Relaxed structures from a DFT study of the N vacancy at the I1 stacking fault on (0001) in AlN (P63mc)

They can include metastable forms and reference structures, such as a clean host or a free molecule. Learned potentials proposed many of the starting structures, and made any amorphous part.

A guest at one site (Al132N131, charge +1), relaxed in r2SCAN:
263
Lattice="9.3213 -5.3817 0 0 10.7633 0 -1.5536 0.8969 27.4203" pbc="T T T"
N 4.661 -2.69 1.889
N 7.769 -2.691 1.89
N 0.001 0.001 1.89
N 3.107 0.001 1.89
N 6.215 0.001 1.889
N 1.554 2.691 1.89
N 4.661 2.691 1.89
N 7.769 2.691 1.889
N 0.001 5.382 1.889
N 3.108 5.382 1.889
N 6.215 5.382 1.889
N 1.554 8.073 1.89
Al 7.769 -4.484 2.478
Al 3.108 -1.793 2.478
Al 6.215 -1.793 2.477
Al 1.554 0.897 2.478
Al 4.661 0.897 2.478
Al 7.768 0.897 2.477
Al 0.001 3.588 2.478
Al 3.108 3.588 2.478
Al 6.215 3.588 2.477
Al 1.554 6.279 2.477
Al 4.661 6.279 2.477
Al 0.001 8.97 2.478
N 7.769 -4.485 4.38
N 3.108 -1.793 4.38
N 6.215 -1.794 4.378
N 1.554 0.897 4.381
N 4.661 0.897 4.38
N 7.768 0.897 4.378
N 0.001 3.588 4.38
N 3.107 3.588 4.38
N 6.215 3.588 4.378
N 1.554 6.279 4.378
N 4.661 6.279 4.378
N 0 8.97 4.38
Al 4.662 -2.691 4.962
Al 7.768 -2.69 4.962
Al 0.001 0 4.964
Al 3.108 0 4.964
Al 6.215 0 4.962
Al 1.554 2.691 4.964
Al 4.661 2.691 4.962
Al 7.768 2.691 4.962
Al 0 5.382 4.962
Al 3.108 5.382 4.962
Al 6.214 5.382 4.962
Al 1.554 8.072 4.962
N 4.661 -2.691 6.866
N 7.768 -2.69 6.866
N 0.001 0.001 6.871
N 3.107 0.001 6.871
N 6.215 0 6.866
N 1.554 2.69 6.871
N 4.662 2.691 6.866
N 7.768 2.691 6.866
N 0 5.382 6.866
N 3.108 5.382 6.866
N 6.214 5.382 6.866
N 1.554 8.072 6.866
Al 7.766 -4.484 7.445
Al 6.214 -1.793 7.447
Al 1.554 0.897 7.449
Al 4.664 0.898 7.445
Al 7.768 0.897 7.447
Al -0.002 3.59 7.445
Al 3.11 3.59 7.445
Al 6.215 3.588 7.447
Al 1.554 6.278 7.447
Al 4.661 6.279 7.447
Al 0 8.967 7.445
Al 3.108 8.967 7.445
N 7.766 -4.484 9.353
N 6.214 -1.793 9.352
N 1.554 0.897 9.368
N 4.663 0.898 9.353
N 7.768 0.897 9.352
N -0.001 3.59 9.353
N 3.109 3.59 9.353
N 6.215 3.588 9.352
N 1.554 6.278 9.352
N 4.661 6.279 9.352
N 0 8.967 9.353
N 3.108 8.967 9.353
Al 4.663 -2.692 9.933
Al 7.766 -2.689 9.932
Al 3.118 -0.006 9.915
Al 6.217 0 9.933
Al 1.554 2.703 9.915
Al 4.663 2.692 9.932
Al 7.766 2.689 9.933
Al 0 5.384 9.933
Al 3.108 5.384 9.933
Al 6.212 5.381 9.933
Al 1.554 8.07 9.932
Al -0.01 10.758 9.915
N 4.66 -2.69 11.839
N 7.768 -2.691 11.838
N 3.111 -0.002 11.841
N 6.213 0.001 11.839
N 1.554 2.695 11.841
N 4.661 2.691 11.838
N 7.769 2.692 11.839
N 0.001 5.381 11.839
N 3.107 5.381 11.839
N 6.216 5.382 11.839
N 1.554 8.073 11.838
N -0.003 10.762 11.841
Al 1.554 0.897 12.282
Al 7.761 -4.48 12.421
Al 6.213 -1.793 12.424
Al 4.669 0.902 12.421
Al 7.768 0.897 12.423
Al -0.007 3.592 12.421
Al 3.115 3.592 12.421
Al 6.216 3.589 12.424
Al 1.554 6.277 12.424
Al 4.661 6.279 12.423
Al 0.001 8.961 12.421
Al 3.107 8.961 12.421
N 7.779 -4.487 14.336
N 3.105 -1.783 14.336
N 6.216 -1.794 14.339
N 4.65 0.894 14.336
N 7.768 0.897 14.338
N 0.009 3.58 14.336
N 3.1 3.58 14.336
N 6.214 3.588 14.339
N 1.554 6.28 14.339
N 4.661 6.279 14.338
N 0.003 8.981 14.336
Al 6.21 -3.585 14.949
Al 7.764 -0.894 14.949
Al 6.219 1.797 14.949
Al 4.666 4.488 14.949
Al 0.001 7.171 14.949
Al 3.108 7.171 14.949
Al 4.666 -0.899 14.951
Al -0.039 1.817 14.965
Al 3.147 1.817 14.965
Al 1.554 4.49 14.951
Al 7.764 4.483 14.951
Al 1.554 9.821 14.965
N 6.218 -3.589 16.84
N 1.554 -0.89 16.837
N 4.663 -0.897 16.841
N 7.771 -0.898 16.84
N 0.006 1.791 16.837
N 3.102 1.791 16.837
N 6.212 1.793 16.84
N 1.554 4.487 16.841
N 4.659 4.484 16.84
N 7.767 4.485 16.841
N 0.001 7.179 16.84
N 3.108 7.179 16.84
Al 3.116 -1.795 17.448
Al 6.218 -1.795 17.445
Al 4.667 0.892 17.448
Al 7.769 0.897 17.444
Al 0.003 3.596 17.448
Al 3.106 3.596 17.448
Al 6.212 3.587 17.445
Al 1.554 6.282 17.445
Al 4.661 6.279 17.444
Al 7.763 6.274 17.448
Al -0.007 8.968 17.448
Al 1.554 0.897 17.45
N 7.77 -4.483 19.335
N 3.107 -1.792 19.335
N 6.215 -1.793 19.335
N 1.554 0.898 19.335
N 4.66 0.898 19.335
N 7.769 0.898 19.335
N 0.001 3.587 19.335
N 3.108 3.587 19.335
N 6.215 3.589 19.335
N 1.554 6.279 19.335
N 4.662 6.279 19.335
N 0.002 8.971 19.335
Al 6.215 -3.587 19.939
Al 1.554 -0.896 19.943
Al 4.662 -0.896 19.94
Al 7.768 -0.896 19.939
Al 0.001 1.795 19.943
Al 3.108 1.795 19.943
Al 6.216 1.795 19.939
Al 1.554 4.486 19.94
Al 4.662 4.486 19.939
Al 7.768 4.485 19.94
Al 0.001 7.176 19.939
Al 3.108 7.176 19.939
N 6.215 -3.587 21.831
N 1.554 -0.896 21.832
N 4.661 -0.896 21.831
N 7.769 -0.896 21.831
N 0.001 1.794 21.832
N 3.108 1.794 21.832
N 6.215 1.794 21.831
N 1.554 4.485 21.831
N 4.661 4.485 21.831
N 7.769 4.485 21.831
N 0.001 7.177 21.831
N 3.108 7.177 21.831
Al 7.768 -4.484 22.432
Al 3.108 -1.793 22.432
Al 6.215 -1.793 22.431
Al 1.554 0.898 22.434
Al 4.662 0.897 22.432
Al 7.769 0.898 22.431
Al 0.001 3.589 22.432
Al 3.108 3.589 22.432
Al 6.215 3.588 22.432
Al 1.554 6.28 22.431
Al 4.662 6.279 22.431
Al 0.001 8.97 22.432
N 7.769 -4.484 24.326
N 3.108 -1.793 24.326
N 6.215 -1.793 24.325
N 1.554 0.898 24.327
N 4.662 0.898 24.326
N 7.769 0.898 24.325
N 0.001 3.588 24.326
N 3.108 3.588 24.326
N 6.215 3.588 24.325
N 1.554 6.279 24.325
N 4.662 6.279 24.325
N 0.001 8.97 24.326
Al 6.215 -3.587 24.922
Al 1.554 -0.896 24.923
Al 4.662 -0.896 24.922
Al 7.769 -0.896 24.922
Al 0.001 1.795 24.923
Al 3.108 1.795 24.923
Al 6.215 1.795 24.922
Al 1.554 4.485 24.922
Al 4.662 4.485 24.922
Al 7.769 4.485 24.922
Al 0.001 7.176 24.922
Al 3.108 7.176 24.922
N 6.215 -3.587 26.818
N 1.554 -0.896 26.819
N 4.662 -0.896 26.818
N 7.769 -0.896 26.818
N 0.001 1.794 26.819
N 3.108 1.794 26.819
N 6.215 1.794 26.818
N 1.554 4.485 26.818
N 4.661 4.485 26.818
N 7.769 4.485 26.818
N 0.001 7.176 26.818
N 3.108 7.176 26.818
Al 3.108 -1.793 27.411
Al 6.215 -1.793 27.411
Al -1.553 0.898 27.411
Al 1.554 0.898 27.411
Al 4.661 0.898 27.411
Al 0.001 3.588 27.411
Al 3.108 3.588 27.411
Al 6.215 3.588 27.411
Al -1.553 6.279 27.411
Al 1.554 6.279 27.411
Al 4.662 6.279 27.411
Al 0.001 8.97 27.411

A guest at one site (Al132N131, charge +1), relaxed in r2SCAN:
263
Lattice="9.3213 -5.3817 0 0 10.7633 0 -1.5536 0.8969 27.4203" pbc="T T T"
N 4.661 -2.691 1.889
N 7.768 -2.69 1.89
N 0 0.001 1.89
N 3.107 0.001 1.89
N 6.214 0 1.889
N 1.554 2.691 1.891
N 4.66 2.691 1.89
N 7.768 2.691 1.889
N 0 5.381 1.89
N 3.107 5.381 1.89
N 6.214 5.382 1.889
N 1.554 8.073 1.889
Al 7.768 -4.484 2.474
Al 3.107 -1.794 2.473
Al 6.214 -1.794 2.473
Al 1.554 0.897 2.475
Al 4.661 0.897 2.474
Al 7.768 0.897 2.473
Al 0 3.588 2.475
Al 3.107 3.588 2.475
Al 6.214 3.588 2.473
Al 1.554 6.279 2.474
Al 4.661 6.279 2.473
Al 0 8.97 2.473
N 7.768 -4.484 4.378
N 3.107 -1.793 4.377
N 6.214 -1.794 4.377
N 1.554 0.898 4.382
N 4.661 0.897 4.378
N 7.768 0.897 4.377
N 0.001 3.588 4.382
N 3.106 3.588 4.382
N 6.214 3.588 4.377
N 1.554 6.279 4.378
N 4.66 6.279 4.377
N 0 8.97 4.377
Al 4.661 -2.691 4.958
Al 7.766 -2.691 4.958
Al 3.108 -0.001 4.958
Al 6.215 0 4.958
Al 1.554 2.691 4.96
Al 4.662 2.691 4.958
Al 7.768 2.691 4.958
Al 0 5.383 4.958
Al 3.107 5.383 4.958
Al 6.214 5.382 4.958
Al 1.554 8.073 4.958
Al -0.001 10.763 4.958
N 4.661 -2.691 6.864
N 7.768 -2.691 6.867
N 0 0 6.867
N 3.107 0 6.867
N 6.215 0 6.864
N 1.554 2.691 6.878
N 4.661 2.691 6.867
N 7.768 2.691 6.864
N 0 5.382 6.867
N 3.107 5.382 6.867
N 6.214 5.382 6.864
N 1.554 8.073 6.864
Al 6.212 -1.793 7.444
Al 1.553 0.89 7.434
Al 4.663 0.896 7.444
Al 7.766 0.899 7.444
Al -0.006 3.591 7.434
Al 3.113 3.591 7.434
Al 6.216 3.589 7.444
Al 1.554 6.282 7.444
Al 4.662 6.28 7.444
Al 7.765 6.277 7.443
Al 0 8.968 7.444
Al 3.107 8.968 7.444
N 4.662 0.897 9.349
N 1.553 6.28 9.349
N 7.766 6.278 9.349
N 3.107 -1.792 9.35
N 6.216 -1.794 9.35
N 1.553 0.897 9.362
N 7.769 0.896 9.35
N 0 3.588 9.362
N 3.107 3.588 9.362
N 6.213 3.587 9.35
N 4.659 6.278 9.35
N 0 8.971 9.35
Al 1.553 2.691 9.84
Al 4.661 -2.691 9.933
Al 7.759 -2.697 9.931
Al 3.117 -0.004 9.931
Al 6.216 -0.001 9.934
Al 4.669 2.685 9.931
Al 7.768 2.691 9.933
Al 0.001 5.392 9.931
Al 3.106 5.392 9.931
Al 6.212 5.381 9.934
Al 1.553 8.075 9.934
Al -0.01 10.759 9.931
N 4.661 -2.69 11.835
N 7.775 -2.695 11.833
N 0 0.009 11.833
N 3.107 0.009 11.833
N 6.216 -0.001 11.836
N 4.653 2.687 11.833
N 7.768 2.691 11.835
N 0.008 5.378 11.833
N 3.099 5.378 11.833
N 6.213 5.381 11.836
N 1.553 8.075 11.836
Al 6.209 -1.791 12.434
Al 1.553 0.846 12.443
Al 4.667 0.894 12.438
Al 7.763 0.901 12.434
Al -0.044 3.614 12.443
Al 3.151 3.614 12.443
Al 6.22 3.59 12.434
Al 1.554 6.286 12.438
Al 4.665 6.283 12.434
Al 7.762 6.275 12.438
Al -0.001 8.964 12.434
Al 3.108 8.964 12.434
N 7.767 -4.485 14.338
N 3.107 -1.791 14.337
N 6.217 -1.796 14.337
N 1.554 0.907 14.325
N 4.662 0.897 14.338
N 7.771 0.896 14.337
N 0.009 3.583 14.325
N 3.098 3.583 14.325
N 6.212 3.586 14.337
N 1.554 6.28 14.338
N 4.658 6.278 14.337
N 0 8.973 14.337
Al 4.663 -0.898 14.954
Al 7.763 -0.894 14.954
Al -0.006 1.791 14.953
Al 3.113 1.791 14.953
Al 6.216 1.793 14.954
Al 1.554 4.492 14.953
Al 4.665 4.488 14.954
Al 7.766 4.484 14.954
Al 0 7.178 14.954
Al 3.107 7.178 14.954
Al 6.212 7.175 14.954
Al 1.554 9.861 14.954
N 1.553 -0.893 16.841
N 4.662 -0.897 16.844
N 7.771 -0.899 16.841
N 0.001 1.794 16.84
N 3.106 1.794 16.84
N 6.215 1.793 16.844
N 1.554 4.484 16.84
N 4.657 4.483 16.841
N 7.767 4.485 16.844
N 0 7.177 16.844
N 3.107 7.177 16.844
N 6.213 7.175 16.844
Al 7.767 -4.485 17.447
Al 3.108 -1.793 17.447
Al 6.215 -1.795 17.447
Al 1.554 0.898 17.449
Al 4.661 0.897 17.447
Al 7.769 0.897 17.447
Al 0.001 3.587 17.449
Al 3.106 3.587 17.449
Al 6.214 3.587 17.447
Al 1.553 6.28 17.447
Al 4.659 6.279 17.447
Al -0.001 8.971 17.447
N 7.768 -4.484 19.338
N 3.107 -1.793 19.338
N 6.215 -1.794 19.338
N 1.553 0.898 19.339
N 4.66 0.898 19.338
N 7.768 0.897 19.338
N 0 3.588 19.339
N 3.106 3.588 19.339
N 6.214 3.588 19.338
N 1.553 6.278 19.338
N 4.66 6.278 19.338
N 0 8.97 19.338
Al 6.214 -3.588 19.939
Al 1.553 -0.897 19.94
Al 4.661 -0.897 19.939
Al 7.768 -0.897 19.94
Al 0 1.794 19.941
Al 3.107 1.794 19.941
Al 6.214 1.794 19.939
Al 1.553 4.485 19.941
Al 4.66 4.485 19.94
Al 7.768 4.485 19.939
Al 0 7.176 19.939
Al 3.107 7.176 19.939
N 6.214 -3.588 21.833
N 1.553 -0.896 21.834
N 4.661 -0.897 21.833
N 7.768 -0.897 21.834
N 0 1.794 21.834
N 3.107 1.794 21.834
N 6.214 1.794 21.833
N 1.553 4.485 21.834
N 4.66 4.485 21.834
N 7.768 4.485 21.833
N 0 7.176 21.833
N 3.107 7.176 21.833
Al 7.768 -4.485 22.431
Al 3.107 -1.794 22.431
Al 6.214 -1.794 22.431
Al 1.553 0.897 22.431
Al 4.661 0.897 22.431
Al 7.768 0.897 22.431
Al 0 3.588 22.431
Al 3.107 3.588 22.431
Al 6.214 3.588 22.431
Al 1.553 6.279 22.431
Al 4.661 6.279 22.431
Al 0 8.97 22.431
N 7.768 -4.484 24.327
N 3.107 -1.794 24.327
N 6.214 -1.794 24.327
N 1.553 0.897 24.328
N 4.661 0.897 24.327
N 7.768 0.897 24.327
N 0 3.588 24.328
N 3.107 3.588 24.328
N 6.214 3.588 24.327
N 1.553 6.279 24.327
N 4.661 6.279 24.327
N 0 8.97 24.327
Al 6.214 -3.587 24.92
Al 1.554 -0.897 24.92
Al 4.661 -0.897 24.92
Al 7.768 -0.897 24.92
Al 0 1.794 24.92
Al 3.107 1.794 24.92
Al 6.214 1.794 24.92
Al 1.553 4.485 24.92
Al 4.661 4.485 24.92
Al 7.768 4.485 24.92
Al 0 7.176 24.92
Al 3.107 7.176 24.92
N 6.214 -3.587 26.819
N 1.554 -0.896 26.819
N 4.661 -0.897 26.819
N 7.768 -0.897 26.82
N 0 1.794 26.82
N 3.107 1.794 26.82
N 6.214 1.794 26.819
N 1.553 4.485 26.82
N 4.661 4.485 26.819
N 7.768 4.485 26.819
N 0 7.176 26.819
N 3.107 7.176 26.819
Al 3.107 -1.794 27.407
Al 6.214 -1.794 27.408
Al -1.553 0.897 27.408
Al 1.553 0.897 27.408
Al 4.661 0.897 27.408
Al 0 3.588 27.409
Al 3.107 3.588 27.408
Al 6.214 3.588 27.407
Al -1.553 6.279 27.408
Al 1.554 6.279 27.408
Al 4.661 6.279 27.408
Al 0 8.97 27.408

A guest at one site (Al132N131, charge +1), relaxed in r2SCAN:
263
Lattice="9.3213 -5.3817 0 0 10.7633 0 -1.5536 0.8969 27.4203" pbc="T T T"
N 4.661 -2.691 1.888
N 7.768 -2.691 1.888
N 0 -0.001 1.888
N 3.107 -0.001 1.888
N 6.214 -0.001 1.888
N 1.554 2.69 1.888
N 4.661 2.69 1.888
N 7.768 2.69 1.888
N 0 5.381 1.888
N 3.107 5.381 1.888
N 6.214 5.381 1.888
N 1.554 8.072 1.888
Al 7.768 -4.485 2.481
Al 3.107 -1.795 2.481
Al 6.214 -1.794 2.481
Al 1.554 0.896 2.481
Al 4.661 0.896 2.481
Al 7.768 0.896 2.481
Al 0 3.587 2.481
Al 3.107 3.587 2.481
Al 6.214 3.587 2.481
Al 1.554 6.278 2.481
Al 4.661 6.278 2.481
Al 0 8.969 2.481
N 7.768 -4.485 4.38
N 3.107 -1.795 4.38
N 6.214 -1.795 4.38
N 1.553 0.896 4.38
N 4.661 0.896 4.38
N 7.768 0.896 4.379
N 0 3.587 4.38
N 3.107 3.587 4.38
N 6.214 3.587 4.38
N 1.553 6.278 4.379
N 4.661 6.278 4.379
N 0 8.969 4.38
Al 4.661 -2.691 4.968
Al 7.768 -2.691 4.969
Al 0 -0.001 4.968
Al 3.107 -0.001 4.968
Al 6.214 -0.001 4.968
Al 1.553 2.69 4.968
Al 4.661 2.69 4.968
Al 7.768 2.69 4.968
Al 0 5.381 4.968
Al 3.107 5.381 4.968
Al 6.214 5.381 4.968
Al 1.553 8.072 4.968
N 4.66 -2.692 6.869
N 7.768 -2.692 6.87
N 0 -0.001 6.87
N 3.107 -0.001 6.87
N 6.214 -0.001 6.869
N 1.553 2.69 6.87
N 4.66 2.69 6.869
N 7.768 2.69 6.869
N 0 5.381 6.87
N 3.107 5.381 6.869
N 6.214 5.381 6.87
N 1.553 8.072 6.869
Al 7.767 -4.486 7.454
Al 3.107 -1.795 7.454
Al 6.214 -1.795 7.454
Al 1.553 0.896 7.454
Al 4.66 0.896 7.454
Al 7.768 0.896 7.454
Al 0 3.587 7.454
Al 3.107 3.587 7.454
Al 6.214 3.587 7.454
Al 1.553 6.278 7.454
Al 4.66 6.278 7.454
Al 0 8.969 7.454
N 7.767 -4.486 9.36
N 3.107 -1.794 9.357
N 6.214 -1.795 9.358
N 1.553 0.896 9.36
N 4.66 0.896 9.357
N 7.768 0.896 9.357
N 0 3.587 9.36
N 3.107 3.587 9.358
N 6.214 3.587 9.357
N 1.553 6.278 9.357
N 4.661 6.278 9.357
N 0 8.969 9.358
Al 7.767 -2.691 9.938
Al 3.108 -0.001 9.938
Al 6.214 0 9.938
Al 1.554 2.69 9.938
Al 4.661 2.69 9.938
Al 7.767 2.69 9.938
Al 0 5.382 9.938
Al 3.107 5.381 9.938
Al 6.213 5.38 9.938
Al 1.554 8.071 9.938
Al 4.66 8.072 9.938
Al 0 10.762 9.938
N 7.768 -2.692 11.848
N 0 0 11.848
N 3.106 0 11.847
N 6.213 -0.001 11.843
N 1.553 2.69 11.848
N 4.661 2.69 11.843
N 7.767 2.69 11.843
N 0 5.38 11.847
N 3.107 5.381 11.843
N 6.215 5.381 11.847
N 1.553 8.071 11.843
N 4.66 8.072 11.843
Al 6.211 -1.793 12.423
Al 1.555 0.895 12.415
Al 4.662 0.897 12.424
Al 7.766 0.897 12.424
Al 0 3.589 12.415
Al 3.11 3.589 12.423
Al 6.214 3.585 12.424
Al 1.555 6.278 12.424
Al 4.659 6.279 12.424
Al 7.766 6.277 12.415
Al 0 8.965 12.423
Al 3.106 8.967 12.424
N 6.212 -1.794 14.343
N 4.658 0.897 14.344
N 7.767 0.894 14.344
N 3.108 3.588 14.343
N 6.216 3.588 14.344
N 1.553 6.275 14.344
N 4.662 6.279 14.344
N 0 8.967 14.343
N 3.105 8.97 14.344
N 7.77 -4.484 14.359
N 1.551 0.897 14.359
N 0 3.584 14.359
Al 6.206 -3.582 14.938
Al 4.658 -0.896 14.94
Al 7.758 -0.894 14.938
Al 0 1.793 14.874
Al 3.114 1.8 14.938
Al 6.214 1.793 14.939
Al 1.563 4.487 14.938
Al 4.663 4.486 14.94
Al 7.769 4.474 14.938
Al 0 7.172 14.94
Al 3.107 7.175 14.939
Al 1.551 9.856 14.938
N 6.222 -3.584 16.839
N 1.545 -0.893 16.839
N 4.659 -0.897 16.841
N 7.768 -0.907 16.839
N 3.099 1.798 16.839
N 6.214 1.793 16.841
N 1.553 4.474 16.839
N 4.662 4.485 16.841
N 7.776 4.489 16.839
N 0 7.173 16.841
N 3.107 7.175 16.841
Al 6.208 -1.791 17.442
Al 1.598 0.871 17.448
Al 4.666 0.894 17.438
Al 7.767 0.902 17.438
Al 0 3.639 17.448
Al 3.113 3.591 17.442
Al 6.21 3.584 17.438
Al 1.554 6.284 17.438
Al 4.655 6.276 17.438
Al 7.724 6.252 17.448
Al 0 8.961 17.442
Al 3.112 8.965 17.438
N 7.776 -4.481 19.319
N 3.104 -1.793 19.33
N 6.213 -1.793 19.331
N 1.546 0.901 19.319
N 4.658 0.898 19.33
N 7.768 0.893 19.33
N 0 3.578 19.319
N 3.109 3.588 19.331
N 6.217 3.589 19.33
N 1.553 6.275 19.33
N 4.664 6.28 19.33
N 0 8.967 19.331
Al 6.209 -3.583 19.936
Al 4.658 -0.896 19.935
Al 7.76 -0.896 19.937
Al 0 1.793 19.94
Al 3.112 1.799 19.936
Al 6.214 1.793 19.934
Al 1.561 4.486 19.936
Al 4.664 4.486 19.935
Al 7.77 4.477 19.936
Al 0 7.172 19.935
Al 3.107 7.175 19.934
Al 1.551 9.859 19.936
N 6.217 -3.589 21.823
N 1.553 -0.895 21.823
N 4.661 -0.898 21.825
N 7.77 -0.899 21.823
N 0 1.793 21.823
N 3.105 1.792 21.823
N 6.214 1.793 21.824
N 1.551 4.483 21.823
N 4.66 4.484 21.825
N 7.768 4.487 21.823
N 0 7.176 21.825
N 3.107 7.175 21.824
Al 7.768 -4.485 22.433
Al 3.108 -1.794 22.429
Al 6.214 -1.794 22.429
Al 1.554 0.897 22.433
Al 4.661 0.896 22.429
Al 7.768 0.897 22.429
Al 0 3.587 22.433
Al 3.107 3.587 22.429
Al 6.214 3.587 22.429
Al 1.554 6.278 22.429
Al 4.661 6.278 22.429
Al 0 8.969 22.429
N 7.769 -4.485 24.322
N 3.107 -1.794 24.32
N 6.215 -1.794 24.32
N 1.553 0.897 24.322
N 4.66 0.897 24.32
N 7.768 0.896 24.32
N 0 3.587 24.322
N 3.107 3.587 24.32
N 6.215 3.588 24.32
N 1.554 6.278 24.32
N 4.661 6.279 24.32
N 0 8.969 24.32
Al 6.214 -3.588 24.922
Al 1.554 -0.898 24.922
Al 4.661 -0.897 24.921
Al 7.768 -0.897 24.922
Al 0 1.793 24.924
Al 3.108 1.794 24.922
Al 6.214 1.793 24.921
Al 1.554 4.484 24.922
Al 4.661 4.484 24.921
Al 7.768 4.484 24.922
Al 0 7.175 24.921
Al 3.107 7.175 24.921
N 6.214 -3.588 26.815
N 1.554 -0.897 26.815
N 4.661 -0.897 26.814
N 7.768 -0.897 26.815
N 0 1.793 26.816
N 3.107 1.793 26.815
N 6.214 1.793 26.815
N 1.554 4.484 26.815
N 4.661 4.484 26.814
N 7.768 4.484 26.815
N 0 7.175 26.814
N 3.107 7.175 26.815
Al 3.107 -1.794 27.412
Al 6.214 -1.794 27.412
Al -1.554 0.896 27.413
Al 1.554 0.896 27.413
Al 4.661 0.896 27.412
Al 0 3.588 27.413
Al 3.107 3.587 27.412
Al 6.214 3.587 27.412
Al -1.553 6.278 27.412
Al 1.554 6.278 27.412
Al 4.661 6.278 27.412
Al 0 8.969 27.412
